Relaxed surfaces of CrVO3 (R-3)

Miller indices refer to the conventional cell with roughly a = 5.0 Å, c = 13.8 Å. A slab's termination, or an adsorbate's site, needn't be the most stable one. Unless it was free, the lattice is the bulk crystal's, which may come from another functional.

A (01-12) slab with OH added as an adsorbate (8 Cr, 1 H, 25 O and 8 V atoms, net moment 1 μB), relaxed in r2SCAN+U with the first 12 atoms held:
42
Lattice="4.9907 0 0 0 10.8628 0 0 0 20.4849" pbc="T T F"
O 1.683 0.442 6.084
O 0.813 3.136 6.124
O 1.682 5.873 6.084
O 0.813 8.569 6.125
V 2.365 4.088 6.479
V 2.367 9.52 6.479
Cr 0.093 1.381 6.571
Cr 0.092 6.813 6.571
O 3.458 2.502 7.058
O 4.025 5.247 7.091
O 3.458 7.932 7.057
O 4.026 10.679 7.091
Cr 2.496 0.926 7.844
Cr 2.504 6.355 7.834
V 4.971 3.696 7.854
V 4.965 9.132 7.851
O 0.764 1.787 8.308
O 1.724 4.556 8.321
O 0.787 7.23 8.317
O 1.725 9.988 8.317
O 3.2 0.917 9.696
O 4.211 3.606 9.681
O 3.278 6.307 9.661
O 4.216 9.086 9.676
V 4.988 1.71 10.127
Cr 2.5 4.495 10.148
V 0.031 7.162 10.135
Cr 2.495 9.964 10.139
O 0.96 0.188 10.861
O 1.554 2.909 10.852
O 0.972 5.607 10.893
O 1.544 8.366 10.929
Cr 4.92 4.033 11.416
Cr 4.927 9.482 11.417
V 2.634 6.767 11.506
V 2.564 1.348 11.698
O 4.213 2.243 11.897
O 3.329 4.978 11.89
O 4.183 7.733 11.857
O 3.343 10.468 11.852
H 0.681 1.733 13.032
O 1.638 1.573 13.177

A (01-12) slab with O added as an adsorbate (8 Cr, 25 O and 8 V atoms, net moment 2 μB), relaxed in r2SCAN+U with the first 12 atoms held:
41
Lattice="4.9907 0 0 0 10.8628 0 0 0 20.4849" pbc="T T F"
O 1.683 0.442 6.084
O 0.813 3.136 6.124
O 1.682 5.873 6.084
O 0.813 8.569 6.125
V 2.365 4.088 6.479
V 2.367 9.52 6.479
Cr 0.093 1.381 6.571
Cr 0.092 6.813 6.571
O 3.458 2.502 7.058
O 4.025 5.247 7.091
O 3.458 7.932 7.057
O 4.026 10.679 7.091
Cr 2.503 0.929 7.825
Cr 2.495 6.353 7.839
V 4.961 3.692 7.855
V 4.962 9.137 7.854
O 0.781 1.804 8.302
O 1.727 4.555 8.331
O 0.775 7.229 8.326
O 1.718 9.997 8.322
O 3.287 0.905 9.601
O 4.212 3.654 9.7
O 3.246 6.314 9.682
O 4.205 9.107 9.686
V 4.924 1.729 10.101
V 0.004 7.185 10.141
Cr 2.485 10.024 10.143
Cr 2.465 4.501 10.173
O 0.983 0.245 10.915
O 1.483 2.881 10.927
O 0.937 5.615 10.916
O 1.51 8.41 10.938
Cr 4.904 9.526 11.426
Cr 4.87 4.058 11.46
V 2.601 6.804 11.517
V 2.5 1.382 11.891
O 4.031 2.282 11.867
O 3.289 5.013 11.912
O 4.151 7.774 11.857
O 3.285 10.521 11.876
O 1.899 1.549 13.334

A (01-12) slab with O2H added as an adsorbate (8 Cr, 1 H, 26 O and 8 V atoms, net moment 1 μB), relaxed in r2SCAN+U with the first 12 atoms held:
43
Lattice="4.9907 0 0 0 10.8628 0 0 0 20.4849" pbc="T T F"
O 1.683 0.442 6.084
O 0.813 3.136 6.124
O 1.682 5.873 6.084
O 0.813 8.569 6.125
V 2.365 4.088 6.479
V 2.367 9.52 6.479
Cr 0.093 1.381 6.571
Cr 0.092 6.813 6.571
O 3.458 2.502 7.058
O 4.025 5.247 7.091
O 3.458 7.932 7.057
O 4.026 10.679 7.091
Cr 2.496 0.922 7.836
Cr 2.502 6.357 7.837
V 4.961 3.702 7.853
V 4.961 9.128 7.853
O 0.778 1.799 8.321
O 1.719 4.563 8.319
O 0.784 7.231 8.301
O 1.723 9.989 8.325
O 3.251 0.881 9.672
O 4.198 3.666 9.677
O 3.254 6.35 9.667
O 4.204 9.08 9.686
V 0.002 1.752 10.131
Cr 2.47 4.55 10.144
V 4.968 7.165 10.1
Cr 2.463 9.936 10.163
O 0.942 0.19 10.904
O 1.507 2.959 10.924
O 0.96 5.649 10.881
O 1.475 8.345 10.908
Cr 4.892 4.082 11.422
Cr 4.876 9.501 11.437
V 2.605 1.364 11.51
V 2.586 6.787 11.719
O 4.155 2.324 11.857
O 3.263 5.014 11.891
O 4.077 7.733 11.86
O 3.285 10.441 11.908
O 1.886 7.009 13.367
O 2.708 6.517 14.444
H 2.218 6.887 15.191

A (01-12) slab with O2H added as an adsorbate (8 Cr, 1 H, 26 O and 8 V atoms, net moment 1 μB), relaxed in r2SCAN+U with the first 12 atoms held:
43
Lattice="4.9907 0 0 0 10.8628 0 0 0 20.4849" pbc="T T F"
O 1.683 0.442 6.084
O 0.813 3.136 6.124
O 1.682 5.873 6.084
O 0.813 8.569 6.125
V 2.365 4.088 6.479
V 2.367 9.52 6.479
Cr 0.093 1.381 6.571
Cr 0.092 6.813 6.571
O 3.458 2.502 7.058
O 4.025 5.247 7.091
O 3.458 7.932 7.057
O 4.026 10.679 7.091
Cr 2.504 0.923 7.832
V 4.962 3.7 7.85
Cr 2.496 6.358 7.85
V 4.971 9.129 7.849
O 0.79 1.798 8.316
O 1.717 4.562 8.319
O 0.76 7.217 8.314
O 1.729 9.986 8.318
O 3.284 0.872 9.655
O 4.204 3.654 9.669
O 3.198 6.341 9.713
O 4.225 9.044 9.667
V 0.028 1.732 10.13
Cr 2.482 4.536 10.143
V 0.012 7.134 10.143
Cr 2.515 9.919 10.139
O 1.569 8.322 10.833
O 0.991 0.173 10.887
O 1.535 2.926 10.924
O 0.951 5.622 10.922
Cr 4.911 4.048 11.408
Cr 4.945 9.465 11.398
V 2.638 1.33 11.496
V 2.614 6.802 11.717
O 3.313 5.011 11.849
O 4.18 2.295 11.86
O 4.214 7.711 11.861
O 3.349 10.405 11.879
O 1.763 7.544 13.176
O 2.715 6.717 13.876
H 3.466 7.33 13.993

A (01-12) slab with O2H added as an adsorbate (8 Cr, 1 H, 26 O and 8 V atoms, net moment 1 μB), relaxed in r2SCAN+U with the first 12 atoms held:
43
Lattice="4.9907 0 0 0 10.8628 0 0 0 20.4849" pbc="T T F"
O 1.683 0.442 6.084
O 0.813 3.136 6.124
O 1.682 5.873 6.084
O 0.813 8.569 6.125
V 2.365 4.088 6.479
V 2.367 9.52 6.479
Cr 0.093 1.381 6.571
Cr 0.092 6.813 6.571
O 3.458 2.502 7.058
O 4.025 5.247 7.091
O 3.458 7.932 7.057
O 4.026 10.679 7.091
Cr 2.499 0.928 7.843
Cr 2.497 6.353 7.836
V 4.96 3.696 7.852
V 4.964 9.133 7.851
O 0.777 1.798 8.301
O 1.721 4.554 8.324
O 0.78 7.228 8.32
O 1.726 9.99 8.315
O 3.228 0.917 9.692
O 4.197 3.626 9.689
O 3.256 6.305 9.671
O 4.207 9.088 9.676
V 4.958 1.717 10.091
V 0.01 7.172 10.135
Cr 2.484 9.973 10.138
Cr 2.471 4.493 10.159
O 0.966 0.188 10.819
O 1.506 2.885 10.884
O 0.948 5.612 10.899
O 1.517 8.376 10.927
Cr 4.883 4.051 11.431
Cr 4.902 9.505 11.416
V 2.61 6.783 11.508
V 2.498 1.354 11.778
O 4.205 2.251 11.911
O 3.294 4.987 11.9
O 4.16 7.749 11.857
O 3.281 10.461 11.885
H 0.325 1.688 12.9
O 1.104 1.122 13.264
O 2.228 1.991 13.462

A (01-12) slab with O2H added as an adsorbate (8 Cr, 1 H, 26 O and 8 V atoms, net moment 1 μB), relaxed in r2SCAN+U with the first 12 atoms held:
43
Lattice="4.9907 0 0 0 10.8628 0 0 0 20.4849" pbc="T T F"
O 1.683 0.442 6.084
O 0.813 3.136 6.124
O 1.682 5.873 6.084
O 0.813 8.569 6.125
V 2.365 4.088 6.479
V 2.367 9.52 6.479
Cr 0.093 1.381 6.571
Cr 0.092 6.813 6.571
O 3.458 2.502 7.058
O 4.025 5.247 7.091
O 3.458 7.932 7.057
O 4.026 10.679 7.091
Cr 2.5 0.918 7.835
Cr 2.505 6.357 7.834
V 4.979 3.699 7.863
V 4.962 9.126 7.866
O 0.771 1.78 8.293
O 1.735 4.563 8.316
O 0.782 7.225 8.329
O 1.717 9.985 8.326
O 3.206 0.892 9.677
O 4.246 3.629 9.685
O 3.282 6.311 9.68
O 4.191 9.084 9.695
V 4.981 1.695 10.075
Cr 2.549 4.5 10.12
V 0.027 7.162 10.161
Cr 2.461 9.98 10.171
O 1.583 2.869 10.713
O 0.914 0.204 10.892
O 1.004 5.594 10.916
O 1.516 8.37 10.96
Cr 4.867 9.511 11.44
Cr 0.055 3.971 11.5
V 2.616 6.77 11.523
V 2.598 1.473 11.645
O 4.174 2.249 11.839
O 3.331 4.905 11.917
O 4.161 7.73 11.88
O 3.263 10.504 11.896
H 2.245 4.024 12.829
O 1.714 2.139 13.127
O 1.388 3.57 13.142

A (01-12) slab with OH added as an adsorbate (8 Cr, 1 H, 25 O and 8 V atoms, net moment 1 μB), relaxed in r2SCAN+U with the first 12 atoms held:
42
Lattice="4.9907 0 0 0 10.8628 0 0 0 20.4849" pbc="T T F"
O 1.683 0.442 6.084
O 0.813 3.136 6.124
O 1.682 5.873 6.084
O 0.813 8.569 6.125
V 2.365 4.088 6.479
V 2.367 9.52 6.479
Cr 0.093 1.381 6.571
Cr 0.092 6.813 6.571
O 3.458 2.502 7.058
O 4.025 5.247 7.091
O 3.458 7.932 7.057
O 4.026 10.679 7.091
Cr 2.5 0.924 7.814
Cr 2.507 6.349 7.839
V 4.963 9.124 7.849
V 4.983 3.693 7.887
O 0.784 1.774 8.321
O 1.726 4.547 8.32
O 0.783 7.238 8.314
O 1.722 9.993 8.319
O 3.275 0.904 9.658
O 4.22 3.592 9.671
O 3.274 6.306 9.665
O 4.203 9.09 9.663
V 0.013 1.817 10.129
V 0.032 7.146 10.143
Cr 2.477 9.924 10.14
Cr 2.536 4.498 10.155
O 0.972 0.262 10.925
O 1.571 2.891 10.884
O 0.994 5.626 10.866
O 1.528 8.388 10.924
V 2.703 1.362 11.425
Cr 4.907 9.496 11.405
V 2.618 6.762 11.529
Cr 0.028 4.106 11.669
O 4.178 7.759 11.832
O 4.085 2.25 11.931
O 3.308 4.989 11.888
O 3.29 10.442 11.856
O 0.743 4.303 13.339
H 1.707 4.374 13.281

A (01-12) slab (8 Cr, 24 O and 8 V atoms, net moment 2 μB), relaxed in r2SCAN+U with the first 12 atoms held:
40
Lattice="4.9907 0 0 0 10.8628 0 0 0 20.4849" pbc="T T F"
O 1.683 0.442 6.084
O 0.813 3.136 6.124
O 1.682 5.873 6.084
O 0.813 8.569 6.125
V 2.365 4.088 6.479
V 2.367 9.52 6.479
Cr 0.093 1.381 6.571
Cr 0.092 6.813 6.571
O 3.458 2.502 7.058
O 4.025 5.247 7.091
O 3.458 7.932 7.057
O 4.026 10.679 7.091
Cr 2.502 0.926 7.812
Cr 2.507 6.348 7.84
V 4.964 9.126 7.848
V 4.975 3.69 7.886
O 0.788 1.776 8.327
O 1.713 4.556 8.333
O 0.788 7.239 8.315
O 1.724 9.996 8.32
O 3.285 0.905 9.646
O 4.149 3.564 9.581
O 3.286 6.313 9.67
O 4.206 9.098 9.663
V 0.001 1.861 10.128
V 0.04 7.166 10.145
Cr 2.485 9.941 10.138
Cr 2.529 4.518 10.178
O 0.985 0.293 10.93
O 1.569 2.917 10.925
O 1.008 5.668 10.931
O 1.535 8.41 10.919
V 2.706 1.38 11.398
Cr 4.918 9.522 11.395
V 2.639 6.79 11.524
Cr 0.016 4.119 11.701
O 4.093 2.279 11.939
O 3.297 5.034 11.931
O 4.193 7.792 11.854
O 3.306 10.466 11.857

A (01-12) slab with O added as an adsorbate (8 Cr, 25 O and 8 V atoms), relaxed in r2SCAN+U with the first 12 atoms held:
41
Lattice="4.9907 0 0 0 10.8628 0 0 0 20.4849" pbc="T T F"
O 1.683 0.442 6.084
O 0.813 3.136 6.124
O 1.682 5.873 6.084
O 0.813 8.569 6.125
V 2.365 4.088 6.479
V 2.367 9.52 6.479
Cr 0.093 1.381 6.571
Cr 0.092 6.813 6.571
O 3.458 2.502 7.058
O 4.025 5.247 7.091
O 3.458 7.932 7.057
O 4.026 10.679 7.091
Cr 2.517 0.921 7.836
Cr 2.493 6.362 7.837
V 4.965 3.675 7.898
V 4.968 9.132 7.859
O 0.787 1.794 8.312
O 1.684 4.56 8.311
O 0.772 7.232 8.319
O 1.727 10 8.321
O 4.144 3.671 9.511
O 3.354 0.907 9.641
O 3.222 6.333 9.672
O 4.196 9.078 9.66
V 0.042 1.941 10.14
Cr 2.488 4.513 10.144
Cr 2.493 9.985 10.146
V 0.004 7.146 10.153
O 1.612 2.86 10.752
O 0.967 0.276 10.882
O 0.913 5.584 10.925
O 1.517 8.406 10.914
Cr 4.904 9.533 11.385
V 2.672 1.379 11.462
V 2.571 6.822 11.511
O 4.216 2.398 11.802
O 4.157 7.757 11.83
O 3.245 5.016 11.884
O 3.309 10.454 11.885
Cr 4.915 4.254 12.042
O 0.58 4.296 13.469

A (01-12) slab with O added as an adsorbate (8 Cr, 25 O and 8 V atoms, net moment 2 μB), relaxed in r2SCAN+U with the first 12 atoms held:
41
Lattice="4.9907 0 0 0 10.8628 0 0 0 20.4849" pbc="T T F"
O 1.683 0.442 6.084
O 0.813 3.136 6.124
O 1.682 5.873 6.084
O 0.813 8.569 6.125
V 2.365 4.088 6.479
V 2.367 9.52 6.479
Cr 0.093 1.381 6.571
Cr 0.092 6.813 6.571
O 3.458 2.502 7.058
O 4.025 5.247 7.091
O 3.458 7.932 7.057
O 4.026 10.679 7.091
Cr 2.502 0.926 7.836
Cr 2.505 6.349 7.824
V 4.972 3.685 7.876
V 4.964 9.132 7.854
O 0.781 1.769 8.317
O 1.716 4.554 8.324
O 0.784 7.224 8.329
O 1.727 9.986 8.328
O 4.181 3.599 9.597
O 3.244 0.908 9.684
O 3.269 6.312 9.661
O 4.203 9.072 9.678
V 0.003 1.832 10.122
Cr 2.537 4.478 10.127
V 0.021 7.134 10.143
Cr 2.482 9.966 10.153
O 0.946 0.229 10.905
O 0.963 5.561 10.937
O 1.529 8.353 10.934
O 1.489 2.984 10.96
Cr 4.891 9.503 11.413
V 2.589 1.364 11.526
V 2.616 6.776 11.495
O 3.418 4.955 11.836
O 4.158 2.387 11.853
Cr 0.046 4.08 11.857
O 4.164 7.725 11.85
O 3.308 10.455 11.905
O 0.581 4.226 13.304

A (01-12) slab with O2H added as an adsorbate (8 Cr, 1 H, 26 O and 8 V atoms, net moment 1 μB), relaxed in r2SCAN+U with the first 12 atoms held:
43
Lattice="4.9907 0 0 0 10.8628 0 0 0 20.4849" pbc="T T F"
O 1.683 0.442 6.084
O 0.813 3.136 6.124
O 1.682 5.873 6.084
O 0.813 8.569 6.125
V 2.365 4.088 6.479
V 2.367 9.52 6.479
Cr 0.093 1.381 6.571
Cr 0.092 6.813 6.571
O 3.458 2.502 7.058
O 4.025 5.247 7.091
O 3.458 7.932 7.057
O 4.026 10.679 7.091
Cr 2.501 0.922 7.821
Cr 2.503 6.355 7.83
V 4.986 3.693 7.885
V 4.955 9.124 7.857
O 0.782 1.773 8.331
O 1.734 4.538 8.302
O 0.785 7.251 8.308
O 1.721 9.996 8.326
O 3.29 6.319 9.634
O 3.277 0.909 9.675
O 4.245 3.586 9.684
O 4.179 9.103 9.687
Cr 2.551 4.493 10.118
V 4.952 7.183 10.108
V 0.032 1.814 10.151
Cr 2.449 9.936 10.164
O 0.998 5.614 10.716
O 0.958 0.259 10.94
O 1.594 2.897 10.909
O 1.486 8.379 10.919
V 2.737 1.394 11.444
Cr 4.873 9.488 11.438
Cr 0.047 4.227 11.63
V 2.516 6.73 11.575
O 3.325 4.999 11.828
O 4.134 2.269 11.949
O 4.166 7.726 11.906
O 3.271 10.456 11.882
H 0.348 6.775 13.015
O 1.192 6.297 13.212
O 0.77 4.897 13.251

A (01-12) slab with O2H added as an adsorbate (8 Cr, 1 H, 26 O and 8 V atoms, net moment 1 μB), relaxed in r2SCAN+U with the first 12 atoms held:
43
Lattice="4.9907 0 0 0 10.8628 0 0 0 20.4849" pbc="T T F"
O 1.683 0.442 6.084
O 0.813 3.136 6.124
O 1.682 5.873 6.084
O 0.813 8.569 6.125
V 2.365 4.088 6.479
V 2.367 9.52 6.479
Cr 0.093 1.381 6.571
Cr 0.092 6.813 6.571
O 3.458 2.502 7.058
O 4.025 5.247 7.091
O 3.458 7.932 7.057
O 4.026 10.679 7.091
Cr 2.506 0.914 7.833
Cr 2.509 6.357 7.834
V 0 3.685 7.88
V 4.964 9.123 7.864
O 0.752 1.747 8.329
O 1.716 4.56 8.313
O 0.787 7.234 8.32
O 1.725 9.988 8.32
O 4.204 3.62 9.616
O 3.285 0.894 9.666
O 3.289 6.312 9.666
O 4.188 9.081 9.678
V 4.951 1.781 10.126
Cr 2.546 4.514 10.129
V 0.039 7.163 10.157
Cr 2.469 9.955 10.161
O 1.538 2.869 10.687
O 0.908 0.238 10.859
O 1.028 5.629 10.899
O 1.522 8.383 10.939
Cr 4.868 9.513 11.418
V 2.641 6.751 11.532
V 2.555 1.416 11.581
Cr 0.09 4.026 11.563
O 4.256 2.234 11.765
O 3.373 4.944 11.875
O 4.178 7.749 11.868
O 3.249 10.46 11.887
O 2.004 2.786 13.238
H 2.762 3.403 13.217
O 0.919 3.774 13.254

A (01-12) slab with O2H added as an adsorbate (8 Cr, 1 H, 26 O and 8 V atoms, net moment 1 μB), relaxed in r2SCAN+U with the first 12 atoms held:
43
Lattice="4.9907 0 0 0 10.8628 0 0 0 20.4849" pbc="T T F"
O 1.683 0.442 6.084
O 0.813 3.136 6.124
O 1.682 5.873 6.084
O 0.813 8.569 6.125
V 2.365 4.088 6.479
V 2.367 9.52 6.479
Cr 0.093 1.381 6.571
Cr 0.092 6.813 6.571
O 3.458 2.502 7.058
O 4.025 5.247 7.091
O 3.458 7.932 7.057
O 4.026 10.679 7.091
Cr 2.5 0.916 7.845
Cr 2.518 6.354 7.825
V 4.976 3.682 7.872
V 4.966 9.135 7.863
O 0.775 1.773 8.297
O 1.732 4.566 8.314
O 0.776 7.219 8.335
O 1.716 9.978 8.321
O 4.204 3.624 9.635
O 3.216 0.853 9.685
O 3.331 6.372 9.676
O 4.207 9.046 9.683
V 4.973 1.723 10.097
Cr 2.55 4.471 10.103
V 0.069 7.12 10.175
Cr 2.461 9.952 10.176
O 1.534 2.931 10.757
O 0.956 5.669 10.834
O 0.91 0.179 10.892
O 1.468 8.324 10.926
Cr 4.845 9.517 11.431
V 2.64 6.684 11.53
V 2.527 1.432 11.585
Cr 0.036 3.955 11.587
O 4.177 2.25 11.809
O 4.131 7.694 11.814
O 3.31 4.949 11.882
O 3.242 10.414 11.906
O 1.899 2.811 13.349
H 2.688 3.382 13.32
O 0.867 3.851 13.269

A (01-12) slab with O2H added as an adsorbate (8 Cr, 1 H, 26 O and 8 V atoms), relaxed in r2SCAN+U with the first 12 atoms held:
43
Lattice="4.9907 0 0 0 10.8628 0 0 0 20.4849" pbc="T T F"
O 1.683 0.442 6.084
O 0.813 3.136 6.124
O 1.682 5.873 6.084
O 0.813 8.569 6.125
V 2.365 4.088 6.479
V 2.367 9.52 6.479
Cr 0.093 1.381 6.571
Cr 0.092 6.813 6.571
O 3.458 2.502 7.058
O 4.025 5.247 7.091
O 3.458 7.932 7.057
O 4.026 10.679 7.091
Cr 2.499 0.914 7.837
Cr 2.508 6.359 7.825
V 4.981 3.685 7.875
V 4.967 9.131 7.866
O 0.773 1.771 8.313
O 1.72 4.566 8.313
O 0.79 7.23 8.317
O 1.722 9.985 8.325
O 4.202 3.632 9.62
O 3.251 0.875 9.668
O 3.299 6.35 9.67
O 4.205 9.069 9.694
V 4.948 1.759 10.098
Cr 2.54 4.503 10.114
V 0.049 7.171 10.15
Cr 2.465 9.96 10.182
O 1.536 2.916 10.731
O 0.917 0.221 10.891
O 1.023 5.657 10.893
O 1.506 8.361 10.944
Cr 4.868 9.533 11.44
V 2.683 6.718 11.514
V 2.583 1.452 11.557
Cr 0.085 4.015 11.583
O 4.205 2.273 11.818
O 3.353 4.981 11.874
O 4.123 7.742 11.88
O 3.261 10.455 11.898
O 1.934 2.801 13.319
O 0.911 3.849 13.271
H 2.721 3.373 13.355

A (01-12) slab with O2H added as an adsorbate (8 Cr, 1 H, 26 O and 8 V atoms, net moment 1 μB), relaxed in r2SCAN+U with the first 12 atoms held:
43
Lattice="4.9907 0 0 0 10.8628 0 0 0 20.4849" pbc="T T F"
O 1.683 0.442 6.084
O 0.813 3.136 6.124
O 1.682 5.873 6.084
O 0.813 8.569 6.125
V 2.365 4.088 6.479
V 2.367 9.52 6.479
Cr 0.093 1.381 6.571
Cr 0.092 6.813 6.571
O 3.458 2.502 7.058
O 4.025 5.247 7.091
O 3.458 7.932 7.057
O 4.026 10.679 7.091
Cr 2.495 0.916 7.846
Cr 2.504 6.359 7.816
V 4.963 3.688 7.867
V 4.963 9.136 7.864
O 0.773 1.781 8.301
O 1.729 4.569 8.317
O 0.793 7.227 8.311
O 1.721 9.98 8.329
O 4.206 3.656 9.645
O 3.225 0.863 9.684
O 3.295 6.383 9.689
O 4.212 9.055 9.711
V 4.952 1.744 10.096
Cr 2.52 4.473 10.1
V 0.062 7.176 10.145
Cr 2.454 9.959 10.193
O 1.523 2.932 10.759
O 0.908 0.188 10.902
O 1.03 5.668 10.911
O 1.483 8.339 10.955
V 2.713 6.68 11.497
Cr 4.849 9.54 11.461
V 2.536 1.441 11.589
Cr 0.068 3.99 11.594
O 4.165 2.288 11.815
O 3.328 5.011 11.887
O 4.037 7.732 11.92
O 3.248 10.44 11.922
O 0.907 3.822 13.283
O 1.848 2.692 13.371
H 2.669 3.191 13.517

A (01-12) slab with O2H added as an adsorbate (8 Cr, 1 H, 26 O and 8 V atoms, net moment 1 μB), relaxed in r2SCAN+U with the first 12 atoms held:
43
Lattice="4.9907 0 0 0 10.8628 0 0 0 20.4849" pbc="T T F"
O 1.683 0.442 6.084
O 0.813 3.136 6.124
O 1.682 5.873 6.084
O 0.813 8.569 6.125
V 2.365 4.088 6.479
V 2.367 9.52 6.479
Cr 0.093 1.381 6.571
Cr 0.092 6.813 6.571
O 3.458 2.502 7.058
O 4.025 5.247 7.091
O 3.458 7.932 7.057
O 4.026 10.679 7.091
Cr 2.5 0.923 7.848
Cr 2.493 6.356 7.818
V 4.969 3.687 7.869
V 4.96 9.135 7.854
O 0.78 1.781 8.319
O 1.734 4.548 8.297
O 0.78 7.244 8.298
O 1.725 9.985 8.333
O 3.257 0.876 9.697
O 4.233 3.63 9.665
O 3.249 6.393 9.678
O 4.193 9.052 9.713
Cr 2.525 4.469 10.094
V 4.964 7.165 10.104
V 0.024 1.787 10.156
Cr 2.451 9.952 10.182
O 0.978 5.643 10.683
O 0.928 0.18 10.91
O 1.568 2.943 10.906
O 1.444 8.333 10.937
Cr 4.856 9.519 11.448
V 2.651 1.397 11.551
Cr 0.034 4.156 11.56
V 2.594 6.705 11.57
O 3.293 5.004 11.818
O 4.201 2.33 11.881
O 3.271 10.426 11.93
O 4.011 7.672 11.968
H 0.421 6.696 13.018
O 1.265 6.208 13.127
O 0.811 4.82 13.206

A (01-12) slab (8 Cr, 24 O and 8 V atoms), relaxed in r2SCAN+U with the first 12 atoms held:
40
Lattice="4.9907 0 0 0 10.8628 0 0 0 20.4849" pbc="T T F"
O 1.683 0.442 6.084
O 0.813 3.136 6.124
O 1.682 5.873 6.084
O 0.813 8.569 6.125
V 2.365 4.088 6.479
V 2.367 9.52 6.479
Cr 0.093 1.381 6.571
Cr 0.092 6.813 6.571
O 3.458 2.502 7.058
O 4.025 5.247 7.091
O 3.458 7.932 7.057
O 4.026 10.679 7.091
Cr 2.5 0.923 7.835
Cr 2.499 6.355 7.834
V 4.964 3.699 7.853
V 4.963 9.13 7.853
O 0.782 1.797 8.316
O 1.72 4.557 8.321
O 0.783 7.229 8.317
O 1.72 9.989 8.321
O 3.26 0.878 9.666
O 4.198 3.638 9.669
O 3.261 6.31 9.664
O 4.197 9.071 9.67
V 0.018 1.736 10.134
V 0.015 7.169 10.132
Cr 2.481 4.511 10.152
Cr 2.48 9.944 10.152
O 0.954 0.188 10.896
O 1.524 2.935 10.93
O 0.957 5.619 10.895
O 1.522 8.365 10.928
Cr 4.889 4.054 11.415
Cr 4.887 9.485 11.416
V 2.614 1.347 11.508
V 2.615 6.778 11.506
O 4.168 2.298 11.86
O 3.299 4.994 11.902
O 4.168 7.729 11.862
O 3.297 10.424 11.904
